Relaxed structures from a DFT study of an adlayer of CH3 on Al-terminated Al3Ta(110)

They can include metastable forms and reference structures, such as a clean host or a free molecule. Learned potentials proposed many of the starting structures, and made any amorphous part.

A slab (Al66C14H42Ta18), relaxed in rev-vdW-DF2 with the first 48 atoms held:
140
Lattice="10.8783 0 0 -2.7196 12.8247 0 0 0 25" pbc="T T F"
Al 1.36 2.138 6
Al 4.079 2.138 6
Al 6.799 2.138 6
Al 9.518 2.138 6
Al -1.36 6.412 6
Al 1.36 6.412 6
Al 4.079 6.412 6
Al 6.799 6.412 6
Al -1.36 10.687 6
Al 1.36 10.687 6
Al 4.079 10.687 6
Al 6.799 10.687 6
Al 0 0 7.36
Ta 2.72 0 7.36
Al 5.439 0 7.36
Ta 8.159 0 7.36
Ta 0 4.275 7.36
Al 2.72 4.275 7.36
Ta 5.439 4.275 7.36
Al 8.159 4.275 7.36
Al 0 8.55 7.36
Ta 2.72 8.55 7.36
Al 5.439 8.55 7.36
Ta 8.159 8.55 7.36
Al 1.36 2.138 8.72
Al 4.079 2.138 8.72
Al 6.799 2.138 8.72
Al 9.518 2.138 8.72
Al -1.36 6.412 8.72
Al 1.36 6.412 8.72
Al 4.079 6.412 8.72
Al 6.799 6.412 8.72
Al -1.36 10.687 8.72
Al 1.36 10.687 8.72
Al 4.079 10.687 8.72
Al 6.799 10.687 8.72
Ta 0 0 10.079
Al 2.72 0 10.079
Ta 5.439 0 10.079
Al 8.159 0 10.079
Al 0 4.275 10.079
Ta 2.72 4.275 10.079
Al 5.439 4.275 10.079
Ta 8.159 4.275 10.079
Ta 0 8.55 10.079
Al 2.72 8.55 10.079
Ta 5.439 8.55 10.079
Al 8.159 8.55 10.079
Al 1.335 2.142 11.437
Al 4.084 2.115 11.422
Al 9.5 2.12 11.359
Al -1.365 6.435 11.421
Al 6.773 6.409 11.434
Al -1.352 10.689 11.449
Al 6.802 10.665 11.431
Al 6.792 2.13 11.47
Al 1.378 6.429 11.456
Al 1.386 10.711 11.453
Al 4.105 10.707 11.472
Al 4.069 6.406 11.594
Ta 2.725 0.016 12.688
Ta 5.388 4.21 12.723
Ta 2.753 8.604 12.734
Al 8.071 4.261 12.849
Ta 8.176 8.546 12.792
Al -2.688 12.802 12.829
Ta 5.473 12.82 12.785
Al 2.65 4.134 12.929
Ta -0.057 4.315 12.864
Al 0.048 8.676 12.852
Al 5.444 0.026 13
Al 5.452 8.504 12.971
Al 9.504 2.171 13.904
Al -1.34 6.347 14.023
Al 6.72 6.329 14.124
Al 4.027 2.024 14.232
Al 1.473 6.592 14.168
Al 6.824 10.59 14.158
Al 1.331 2.057 14.273
Al 6.707 2.354 14.292
Al 1.361 10.612 14.294
Al 4.067 10.782 14.288
Al -1.324 10.993 14.264
H 4.802 4.725 14.768
H 8.487 8.73 14.973
H 5.747 12.729 14.972
Al 3.861 7.377 15.101
H 3.071 4.755 15.229
C -1.651 7.918 15.246
C 9.154 0.759 15.266
C -0.718 4.649 15.293
C 4.007 5.329 15.32
H -0.724 8.437 15.497
H 10.093 0.29 15.567
H 9.396 3.932 15.614
H 0.246 4.343 15.698
H -0.951 5.54 15.914
H 8.652 1.182 16.141
C 6.946 6.097 16.114
C 6.496 10.211 16.103
C 3.761 11.552 16.14
C 4.061 1.683 16.219
C 1.323 6.618 16.204
H 8.779 7.511 16.162
C 1.175 10.122 16.241
C -1.56 11.321 16.233
H 2.867 12.188 16.151
C 1.002 2.138 16.265
C 6.975 2.669 16.262
H 5.551 9.688 16.266
H 3.275 0.951 16.441
H 4.322 5.164 16.367
H 7.881 5.573 16.355
H 4.614 12.187 16.407
H 5.012 1.244 16.533
H -0.035 2.369 16.542
H 7.912 3.188 16.511
H 6.146 5.489 16.544
H 0.303 6.866 16.526
H 0.287 9.534 16.493
H 2.051 9.503 16.465
H 7.295 9.543 16.457
H -2.45 11.918 16.461
H -0.679 11.907 16.528
H 6.15 3.327 16.572
H 6.949 7.06 16.641
H 1.261 1.181 16.734
H 1.645 2.91 16.719
H 1.598 5.664 16.678
H 1.938 7.402 16.662
H 6.492 11.104 16.739
H 3.886 2.584 16.826
H 6.919 1.762 16.882
H -1.597 10.421 16.858
H 3.649 10.804 16.932
H 1.192 10.994 16.908
C 4.222 7.919 17
H 5.289 7.959 17.247
H 3.773 8.854 17.357
H 3.797 7.101 17.607

A slab (Al66C14H42Ta18), relaxed in rev-vdW-DF2 with the first 48 atoms held:
140
Lattice="10.8783 0 0 -2.7196 12.8247 0 0 0 25" pbc="T T F"
Al 1.36 2.138 6
Al 4.079 2.138 6
Al 6.799 2.138 6
Al 9.518 2.138 6
Al -1.36 6.412 6
Al 1.36 6.412 6
Al 4.079 6.412 6
Al 6.799 6.412 6
Al -1.36 10.687 6
Al 1.36 10.687 6
Al 4.079 10.687 6
Al 6.799 10.687 6
Al 0 0 7.36
Ta 2.72 0 7.36
Al 5.439 0 7.36
Ta 8.159 0 7.36
Ta 0 4.275 7.36
Al 2.72 4.275 7.36
Ta 5.439 4.275 7.36
Al 8.159 4.275 7.36
Al 0 8.55 7.36
Ta 2.72 8.55 7.36
Al 5.439 8.55 7.36
Ta 8.159 8.55 7.36
Al 1.36 2.138 8.72
Al 4.079 2.138 8.72
Al 6.799 2.138 8.72
Al 9.518 2.138 8.72
Al -1.36 6.412 8.72
Al 1.36 6.412 8.72
Al 4.079 6.412 8.72
Al 6.799 6.412 8.72
Al -1.36 10.687 8.72
Al 1.36 10.687 8.72
Al 4.079 10.687 8.72
Al 6.799 10.687 8.72
Ta 0 0 10.079
Al 2.72 0 10.079
Ta 5.439 0 10.079
Al 8.159 0 10.079
Al 0 4.275 10.079
Ta 2.72 4.275 10.079
Al 5.439 4.275 10.079
Ta 8.159 4.275 10.079
Ta 0 8.55 10.079
Al 2.72 8.55 10.079
Ta 5.439 8.55 10.079
Al 8.159 8.55 10.079
Al 1.337 2.112 11.444
Al 4.077 2.126 11.447
Al 9.493 2.138 11.408
Al -1.355 6.422 11.449
Al 4.052 6.413 11.416
Al 6.778 6.427 11.441
Al -1.338 10.676 11.428
Al 1.387 10.66 11.45
Al 4.09 10.706 11.446
Al 6.795 2.16 11.468
Al 1.359 6.397 11.468
Al 6.804 10.7 11.453
Ta 8.175 8.578 12.662
Ta 0.02 12.769 12.676
Ta 8.183 0.029 12.794
Ta -0.082 4.252 12.837
Ta 5.352 4.292 12.849
Ta 2.747 8.547 12.795
Al 5.472 8.596 12.819
Al 2.625 4.14 12.94
Al 8.066 4.417 12.937
Al -2.668 12.706 12.851
Al 2.735 12.813 12.94
Al 0.022 8.608 12.969
Al 9.527 2.209 13.985
Al 4.083 6.335 13.994
Al 4.067 1.931 14.177
Al 1.412 1.962 14.235
Al -1.365 6.634 14.182
Al 6.855 6.583 14.243
Al 4.115 10.858 14.214
Al 6.748 2.28 14.26
Al 1.306 6.275 14.252
Al 6.851 10.356 14.292
Al 1.364 10.663 14.262
Al -1.353 10.768 14.272
H 3.087 8.722 14.985
H 5.838 12.617 14.969
C 9.285 0.622 15.207
C 10.043 3.891 15.235
C 4.633 4.632 15.249
C 3.829 7.907 15.232
H 10.233 0.139 15.453
H 9.257 4.594 15.531
H 4.769 8.404 15.48
H 3.863 3.915 15.556
H 0.117 4.201 15.661
H 5.585 4.358 15.699
H 4.369 5.531 15.843
H 9.819 2.997 15.852
H 8.852 1.051 16.119
C 4.278 1.361 16.106
C -1.187 7.155 16.128
H 3.396 7.482 16.147
H 3.588 0.511 16.192
C 1.635 6.003 16.244
H 9.015 8.016 16.214
C 1.159 10.012 16.17
C -1.488 11.297 16.217
C 3.852 11.302 16.166
H 5.279 0.982 16.325
C 1.253 1.993 16.252
C 7.083 2.524 16.254
C 6.669 6.58 16.256
H 0.253 9.408 16.279
C 6.637 10.108 16.277
H 2.929 11.871 16.319
H -0.186 7.506 16.384
H 2.012 9.377 16.437
H -0.609 11.921 16.421
H 7.953 3.146 16.502
H 2.509 5.385 16.484
H -2.373 11.89 16.471
H 4.688 11.94 16.485
H 1.698 2.923 16.645
H 5.759 9.515 16.557
H 7.528 9.55 16.592
H 1.82 1.154 16.663
H 0.242 1.913 16.667
H 6.212 3.007 16.712
H 0.766 5.505 16.692
H 7.134 5.67 16.671
H 5.653 6.64 16.662
H 7.213 7.441 16.655
H 7.191 1.563 16.779
H 1.731 6.957 16.785
H 3.823 10.433 16.834
H 4.018 2.107 16.871
H 9.395 6.396 16.866
H -1.461 10.441 16.904
H 1.111 10.829 16.902
H 6.604 11.04 16.855

A slab (Al66C14H42Ta18), relaxed in rev-vdW-DF2 with the first 48 atoms held:
140
Lattice="10.8783 0 0 -2.7196 12.8247 0 0 0 25" pbc="T T F"
Al 1.36 2.138 6
Al 4.079 2.138 6
Al 6.799 2.138 6
Al 9.518 2.138 6
Al -1.36 6.412 6
Al 1.36 6.412 6
Al 4.079 6.412 6
Al 6.799 6.412 6
Al -1.36 10.687 6
Al 1.36 10.687 6
Al 4.079 10.687 6
Al 6.799 10.687 6
Al 0 0 7.36
Ta 2.72 0 7.36
Al 5.439 0 7.36
Ta 8.159 0 7.36
Ta 0 4.275 7.36
Al 2.72 4.275 7.36
Ta 5.439 4.275 7.36
Al 8.159 4.275 7.36
Al 0 8.55 7.36
Ta 2.72 8.55 7.36
Al 5.439 8.55 7.36
Ta 8.159 8.55 7.36
Al 1.36 2.138 8.72
Al 4.079 2.138 8.72
Al 6.799 2.138 8.72
Al 9.518 2.138 8.72
Al -1.36 6.412 8.72
Al 1.36 6.412 8.72
Al 4.079 6.412 8.72
Al 6.799 6.412 8.72
Al -1.36 10.687 8.72
Al 1.36 10.687 8.72
Al 4.079 10.687 8.72
Al 6.799 10.687 8.72
Ta 0 0 10.079
Al 2.72 0 10.079
Ta 5.439 0 10.079
Al 8.159 0 10.079
Al 0 4.275 10.079
Ta 2.72 4.275 10.079
Al 5.439 4.275 10.079
Ta 8.159 4.275 10.079
Ta 0 8.55 10.079
Al 2.72 8.55 10.079
Ta 5.439 8.55 10.079
Al 8.159 8.55 10.079
Al 1.336 2.142 11.436
Al 4.084 2.115 11.423
Al 9.499 2.12 11.36
Al -1.365 6.436 11.421
Al 6.773 6.409 11.435
Al -1.352 10.689 11.448
Al 6.802 10.665 11.431
Al 6.792 2.131 11.471
Al 1.378 6.429 11.456
Al 1.386 10.711 11.452
Al 4.105 10.707 11.471
Al 4.069 6.407 11.592
Ta 2.725 0.015 12.687
Ta 5.387 4.212 12.725
Ta 2.752 8.604 12.732
Ta 8.177 8.548 12.791
Al -2.688 12.801 12.83
Ta 5.473 12.82 12.785
Al 2.65 4.137 12.928
Ta -0.057 4.313 12.865
Al 8.071 4.264 12.85
Al 0.048 8.676 12.852
Al 5.444 0.024 12.999
Al 5.452 8.504 12.972
Al 9.504 2.173 13.904
Al -1.34 6.344 14.023
Al 6.719 6.33 14.126
Al 4.027 2.02 14.229
Al 1.468 6.594 14.171
Al 6.824 10.588 14.16
Al 1.332 2.057 14.273
Al 6.707 2.354 14.29
Al 1.361 10.617 14.29
Al 4.068 10.781 14.289
Al -1.325 10.991 14.263
H 4.804 4.686 14.77
H 8.494 8.727 14.973
H 5.749 12.733 14.972
Al 3.87 7.362 15.081
H 3.075 4.741 15.231
C -1.646 7.914 15.248
C 9.154 0.764 15.268
C -0.707 4.629 15.291
C 4.014 5.312 15.306
H -0.718 8.431 15.498
H 10.094 0.295 15.571
H 9.425 3.894 15.617
H 0.26 4.358 15.715
H -0.981 5.518 15.899
H 8.65 1.186 16.143
C 6.946 6.101 16.117
C 6.496 10.201 16.105
C 3.768 11.549 16.142
C 4.07 1.679 16.216
C 1.313 6.621 16.206
H 8.784 7.51 16.165
C 1.174 10.136 16.239
C -1.566 11.323 16.231
H 2.874 12.185 16.154
C 1.008 2.133 16.266
C 6.976 2.677 16.259
H 5.555 9.669 16.266
H 3.285 0.946 16.44
H 4.333 5.167 16.355
H 7.878 5.572 16.356
H 4.621 12.184 16.407
H 5.022 1.24 16.526
H -0.028 2.361 16.546
H 7.912 3.2 16.504
H 0.282 6.812 16.532
H 0.287 9.547 16.492
H 2.051 9.522 16.468
H 7.301 9.539 16.456
H -2.459 11.914 16.458
H -0.689 11.914 16.527
H 6.151 3.335 16.568
H 6.143 5.5 16.552
H 6.956 7.067 16.639
H 1.887 7.444 16.649
H 1.27 1.176 16.734
H 1.651 2.906 16.719
H 1.641 5.687 16.687
H 6.484 11.091 16.745
H 3.897 2.579 16.824
H 6.923 1.774 16.884
H -1.599 10.422 16.858
H 3.657 10.801 16.934
H 1.186 11.013 16.9
C 4.21 7.902 16.983
H 5.274 7.929 17.248
H 3.768 8.845 17.331
H 3.763 7.093 17.585

A slab (Al66C18H54Ta18), relaxed in rev-vdW-DF2 with the first 48 atoms held:
156
Lattice="10.8783 0 0 -2.7196 12.8247 0 0 0 25" pbc="T T F"
Al 1.36 2.138 6
Al 4.079 2.138 6
Al 6.799 2.138 6
Al 9.518 2.138 6
Al -1.36 6.412 6
Al 1.36 6.412 6
Al 4.079 6.412 6
Al 6.799 6.412 6
Al -1.36 10.687 6
Al 1.36 10.687 6
Al 4.079 10.687 6
Al 6.799 10.687 6
Al 0 0 7.36
Ta 2.72 0 7.36
Al 5.439 0 7.36
Ta 8.159 0 7.36
Ta 0 4.275 7.36
Al 2.72 4.275 7.36
Ta 5.439 4.275 7.36
Al 8.159 4.275 7.36
Al 0 8.55 7.36
Ta 2.72 8.55 7.36
Al 5.439 8.55 7.36
Ta 8.159 8.55 7.36
Al 1.36 2.138 8.72
Al 4.079 2.138 8.72
Al 6.799 2.138 8.72
Al 9.518 2.138 8.72
Al -1.36 6.412 8.72
Al 1.36 6.412 8.72
Al 4.079 6.412 8.72
Al 6.799 6.412 8.72
Al -1.36 10.687 8.72
Al 1.36 10.687 8.72
Al 4.079 10.687 8.72
Al 6.799 10.687 8.72
Ta 0 0 10.079
Al 2.72 0 10.079
Ta 5.439 0 10.079
Al 8.159 0 10.079
Al 0 4.275 10.079
Ta 2.72 4.275 10.079
Al 5.439 4.275 10.079
Ta 8.159 4.275 10.079
Ta 0 8.55 10.079
Al 2.72 8.55 10.079
Ta 5.439 8.55 10.079
Al 8.159 8.55 10.079
Al 1.38 2.145 11.427
Al 6.819 2.145 11.427
Al -1.34 6.42 11.427
Al 4.099 6.42 11.426
Al 1.38 10.695 11.426
Al 6.819 10.695 11.426
Al 4.074 2.147 11.538
Al 9.514 2.147 11.537
Al 1.355 6.422 11.537
Al 6.794 6.422 11.538
Al -1.365 10.697 11.537
Al 4.074 10.696 11.537
Al 0.01 0.148 12.833
Al 5.449 0.148 12.833
Ta 0.053 4.268 12.758
Ta 5.493 4.268 12.758
Al 2.73 4.423 12.833
Al 8.169 4.423 12.833
Ta 2.773 8.543 12.758
Ta 8.213 8.543 12.758
Al 0.01 8.698 12.833
Al 5.449 8.698 12.833
Ta 0.054 12.818 12.758
Ta 5.493 12.818 12.758
Al 1.47 2.123 14.1
Al 6.908 2.123 14.1
Al -1.25 6.398 14.1
Al 4.189 6.398 14.1
Al 1.469 10.673 14.1
Al 6.908 10.672 14.1
H -0.424 4.039 14.686
H 5.016 4.037 14.686
H 2.295 8.315 14.686
H 7.736 8.312 14.686
H -0.423 12.587 14.686
H 5.015 12.59 14.686
Al 3.993 1.317 14.93
Al 9.432 1.318 14.929
Al 1.274 5.593 14.928
Al 6.712 5.592 14.93
Al -1.447 9.867 14.929
Al 3.994 9.868 14.928
C 4.218 3.291 15.069
C 9.658 3.291 15.068
H 3.279 3.858 15.107
H 8.718 3.858 15.107
C 1.499 7.567 15.069
C 6.938 7.566 15.069
H 0.559 8.133 15.108
H 5.999 8.133 15.106
C -1.221 11.841 15.069
C 4.218 11.842 15.068
H -2.16 12.408 15.107
H 3.279 12.408 15.108
C 1.494 2.054 16.118
C 6.933 2.054 16.118
H 4.58 3.354 16.111
H 10.02 3.353 16.11
C -1.226 6.328 16.118
C 4.214 6.329 16.118
H 1.861 7.628 16.11
H 7.3 7.629 16.111
C 1.494 10.603 16.118
C 6.934 10.604 16.118
H -0.859 11.904 16.111
H 4.581 11.903 16.11
H 1.54 1.028 16.489
H 6.978 1.028 16.488
H 2.342 2.595 16.545
H 7.781 2.595 16.545
H 4.259 5.304 16.488
H 9.699 5.303 16.488
H -0.378 6.87 16.545
H 5.063 6.87 16.545
H 1.54 9.578 16.488
H 6.978 9.578 16.488
H 2.342 11.145 16.545
H 7.782 11.145 16.545
H 0.614 2.505 16.576
H 6.053 2.505 16.577
H 3.335 6.78 16.577
H 8.773 6.779 16.577
H 0.614 11.054 16.576
H 6.054 11.055 16.576
C 4.182 0.752 16.857
C 9.621 0.753 16.856
C 1.463 5.028 16.855
C 6.901 5.028 16.857
C -1.257 9.303 16.856
C 4.182 9.303 16.855
H 5.113 0.243 17.13
H 10.552 0.244 17.129
H 2.394 4.519 17.128
H 7.833 4.519 17.129
H -0.326 8.793 17.129
H 5.114 8.794 17.128
H 3.357 0.136 17.235
H 8.795 0.137 17.233
H 0.637 4.411 17.232
H 6.076 4.411 17.235
H 3.357 8.687 17.232
H 8.796 8.686 17.233
H 4.155 1.689 17.44
H 9.594 1.69 17.439
H 1.436 5.965 17.438
H 6.875 5.965 17.44
H -1.285 10.239 17.44
H 4.155 10.24 17.438

A slab (Al66C18H54Ta18), relaxed in rev-vdW-DF2 with the first 48 atoms held:
156
Lattice="10.8783 0 0 -2.7196 12.8247 0 0 0 25" pbc="T T F"
Al 1.36 2.138 6
Al 4.079 2.138 6
Al 6.799 2.138 6
Al 9.518 2.138 6
Al -1.36 6.412 6
Al 1.36 6.412 6
Al 4.079 6.412 6
Al 6.799 6.412 6
Al -1.36 10.687 6
Al 1.36 10.687 6
Al 4.079 10.687 6
Al 6.799 10.687 6
Al 0 0 7.36
Ta 2.72 0 7.36
Al 5.439 0 7.36
Ta 8.159 0 7.36
Ta 0 4.275 7.36
Al 2.72 4.275 7.36
Ta 5.439 4.275 7.36
Al 8.159 4.275 7.36
Al 0 8.55 7.36
Ta 2.72 8.55 7.36
Al 5.439 8.55 7.36
Ta 8.159 8.55 7.36
Al 1.36 2.138 8.72
Al 4.079 2.138 8.72
Al 6.799 2.138 8.72
Al 9.518 2.138 8.72
Al -1.36 6.412 8.72
Al 1.36 6.412 8.72
Al 4.079 6.412 8.72
Al 6.799 6.412 8.72
Al -1.36 10.687 8.72
Al 1.36 10.687 8.72
Al 4.079 10.687 8.72
Al 6.799 10.687 8.72
Ta 0 0 10.079
Al 2.72 0 10.079
Ta 5.439 0 10.079
Al 8.159 0 10.079
Al 0 4.275 10.079
Ta 2.72 4.275 10.079
Al 5.439 4.275 10.079
Ta 8.159 4.275 10.079
Ta 0 8.55 10.079
Al 2.72 8.55 10.079
Ta 5.439 8.55 10.079
Al 8.159 8.55 10.079
Al 1.381 2.152 11.438
Al 6.82 2.152 11.438
Al -1.339 6.427 11.438
Al 4.1 6.427 11.438
Al 1.381 10.702 11.438
Al 6.82 10.702 11.438
Al 4.066 2.152 11.494
Al 9.506 2.153 11.494
Al 1.347 6.428 11.494
Al 6.786 6.427 11.494
Al -1.373 10.702 11.494
Al 4.066 10.703 11.494
Al -0.025 0.188 12.841
Al 5.414 0.188 12.841
Ta 0.036 4.267 12.751
Ta 5.476 4.267 12.751
Al 2.694 4.463 12.841
Al 8.133 4.463 12.841
Ta 2.756 8.542 12.751
Ta 8.195 8.542 12.751
Al -0.025 8.738 12.841
Al 5.414 8.737 12.841
Ta 0.036 12.817 12.751
Ta 5.476 12.817 12.751
H 4.509 2.902 13.869
H 9.948 2.903 13.87
H 1.789 7.178 13.87
H 7.229 7.178 13.87
H -0.93 11.453 13.87
H 4.509 11.453 13.87
Al 1.487 2.054 14.137
Al 6.927 2.054 14.138
Al -1.232 6.329 14.138
Al 4.207 6.328 14.138
Al 1.487 10.603 14.138
Al 6.926 10.603 14.138
C 4.228 3.068 14.966
C 9.668 3.068 14.966
C 1.509 7.343 14.967
C 6.948 7.343 14.966
C -1.211 11.618 14.967
C 4.228 11.618 14.966
Al 3.822 1.073 15.115
Al 9.263 1.073 15.114
H 3.335 3.691 15.101
H 8.774 3.691 15.101
Al 1.103 5.348 15.115
Al 6.544 5.348 15.114
H 0.616 7.966 15.102
H 6.055 7.966 15.102
Al -1.616 9.623 15.115
Al 3.824 9.623 15.114
H -2.104 12.241 15.101
H 3.334 12.241 15.101
H -0.436 3.412 15.649
H 5.004 3.41 15.648
H 2.285 7.685 15.649
H 7.723 7.686 15.649
H -0.436 11.96 15.649
H 5.003 11.962 15.649
C 1.457 1.892 16.164
C 6.894 1.892 16.165
C -1.263 6.167 16.165
C 4.176 6.167 16.165
C 1.456 10.442 16.165
C 6.894 10.442 16.165
H 1.463 0.845 16.485
H 6.899 0.845 16.485
H 4.182 5.12 16.485
H 9.621 5.12 16.486
H 1.461 9.395 16.485
H 6.899 9.395 16.485
H 0.576 2.331 16.637
H 6.015 2.332 16.639
H 2.305 2.39 16.649
H 7.744 2.388 16.649
H 3.296 6.606 16.639
H 8.735 6.606 16.638
H -0.414 6.665 16.649
H 5.025 6.663 16.649
H 0.576 10.881 16.639
H 2.305 10.939 16.649
H 6.014 10.882 16.638
H 7.744 10.938 16.649
C 4.112 0.58 17.035
C 9.552 0.58 17.034
C 1.393 4.855 17.035
C 6.833 4.855 17.034
C -1.327 9.13 17.035
C 4.112 9.13 17.034
H 5.052 0.063 17.264
H 10.492 0.063 17.263
H 2.333 4.338 17.264
H 7.772 4.337 17.263
H -0.388 8.613 17.264
H 5.052 8.613 17.264
H 0.578 4.267 17.48
H 6.017 4.268 17.479
H 3.297 8.542 17.479
H 8.735 8.543 17.48
H 0.577 12.817 17.48
H 6.017 12.818 17.479
H 4.136 1.543 17.573
H 9.576 1.544 17.573
H 1.416 5.818 17.573
H 6.857 5.818 17.573
H -1.303 10.093 17.574
H 4.136 10.093 17.573

A slab (Al66C18H54Ta18), relaxed in rev-vdW-DF2 with the first 48 atoms held:
156
Lattice="10.8783 0 0 -2.7196 12.8247 0 0 0 25" pbc="T T F"
Al 1.36 2.138 6
Al 4.079 2.138 6
Al 6.799 2.138 6
Al 9.518 2.138 6
Al -1.36 6.412 6
Al 1.36 6.412 6
Al 4.079 6.412 6
Al 6.799 6.412 6
Al -1.36 10.687 6
Al 1.36 10.687 6
Al 4.079 10.687 6
Al 6.799 10.687 6
Al 0 0 7.36
Ta 2.72 0 7.36
Al 5.439 0 7.36
Ta 8.159 0 7.36
Ta 0 4.275 7.36
Al 2.72 4.275 7.36
Ta 5.439 4.275 7.36
Al 8.159 4.275 7.36
Al 0 8.55 7.36
Ta 2.72 8.55 7.36
Al 5.439 8.55 7.36
Ta 8.159 8.55 7.36
Al 1.36 2.138 8.72
Al 4.079 2.138 8.72
Al 6.799 2.138 8.72
Al 9.518 2.138 8.72
Al -1.36 6.412 8.72
Al 1.36 6.412 8.72
Al 4.079 6.412 8.72
Al 6.799 6.412 8.72
Al -1.36 10.687 8.72
Al 1.36 10.687 8.72
Al 4.079 10.687 8.72
Al 6.799 10.687 8.72
Ta 0 0 10.079
Al 2.72 0 10.079
Ta 5.439 0 10.079
Al 8.159 0 10.079
Al 0 4.275 10.079
Ta 2.72 4.275 10.079
Al 5.439 4.275 10.079
Ta 8.159 4.275 10.079
Ta 0 8.55 10.079
Al 2.72 8.55 10.079
Ta 5.439 8.55 10.079
Al 8.159 8.55 10.079
Al 6.822 2.147 11.424
Al 1.375 2.151 11.437
Al -1.337 6.422 11.424
Al 4.095 6.426 11.436
Al 1.382 10.697 11.423
Al 6.814 10.7 11.437
Al 4.058 2.146 11.539
Al 9.517 2.155 11.499
Al 1.358 6.43 11.499
Al 6.778 6.421 11.54
Al -1.381 10.696 11.539
Al 4.078 10.705 11.499
Ta 8.22 0.004 12.744
Ta 0.061 4.279 12.744
Ta 2.781 8.554 12.744
Al 5.43 0.147 12.823
Ta 5.466 4.254 12.768
Al 8.15 4.42 12.823
Ta 8.185 8.529 12.768
Al -0.009 8.697 12.822
Ta 0.026 12.804 12.768
Al -0.009 0.195 12.851
Al 2.711 4.471 12.851
Al 5.43 8.745 12.851
H 10.068 2.88 13.906
H 1.909 7.155 13.905
H 4.627 11.431 13.906
Al 1.567 2.142 14.137
Al 6.854 2.053 14.089
Al -1.303 6.329 14.089
Al 4.285 6.417 14.135
Al 1.416 10.604 14.089
Al 7.005 10.692 14.136
H 4.971 4.016 14.701
H 7.694 8.289 14.701
H -0.469 12.566 14.701
Al 4.045 1.265 14.909
Al 6.762 5.539 14.912
Al -1.397 9.815 14.911
C 9.697 3.111 14.961
H 8.797 3.733 15.019
C 1.538 7.386 14.96
H 0.638 8.009 15.019
C 4.255 11.662 14.96
H 3.355 12.284 15.018
C 4.186 3.256 15.086
H 3.248 3.825 15.147
C 6.909 7.53 15.087
H 5.97 8.098 15.146
C -1.253 11.806 15.087
H -2.192 12.374 15.148
Al 9.167 1.151 15.155
Al 1.009 5.426 15.154
Al 3.728 9.701 15.154
H -0.453 3.453 15.693
H 2.266 7.728 15.692
H 4.983 12.004 15.692
C 6.943 1.964 16.12
H 4.556 3.296 16.128
C -1.216 6.239 16.119
H 7.278 7.572 16.128
C 1.501 10.513 16.119
H -0.883 11.847 16.128
C 1.486 1.997 16.155
C 4.206 6.272 16.154
C 6.923 10.546 16.154
H 6.889 0.946 16.517
H 1.562 0.956 16.473
H 6.078 2.485 16.534
H 4.282 5.231 16.473
H 9.61 5.22 16.516
H 8.797 6.759 16.534
H 1.448 9.494 16.515
H 6.997 9.505 16.472
H 0.636 11.034 16.534
H 0.582 2.382 16.628
H 2.316 2.534 16.624
H 7.79 2.471 16.596
H -0.369 6.747 16.595
H 3.303 6.658 16.628
H 5.037 6.81 16.623
H 6.019 10.933 16.627
H 2.348 11.021 16.596
H 7.754 11.083 16.624
C 4.219 0.676 16.832
C 6.939 4.95 16.834
C -1.223 9.226 16.834
H 5.122 0.115 17.1
C 9.531 0.667 17.063
H 7.842 4.389 17.101
C 1.374 4.943 17.062
H -0.32 8.665 17.102
C 4.091 9.218 17.063
H 3.363 0.097 17.201
H 6.083 4.371 17.205
H 8.799 8.648 17.203
H 10.497 0.189 17.262
H 2.341 4.466 17.261
H 5.057 8.74 17.263
H 4.239 1.603 17.431
H 6.959 5.878 17.432
H -1.203 10.153 17.432
H 8.753 0.05 17.534
H 0.597 4.325 17.533
H 3.312 8.6 17.533
H 9.537 1.634 17.598
H 1.378 5.909 17.597
H 4.096 10.184 17.598
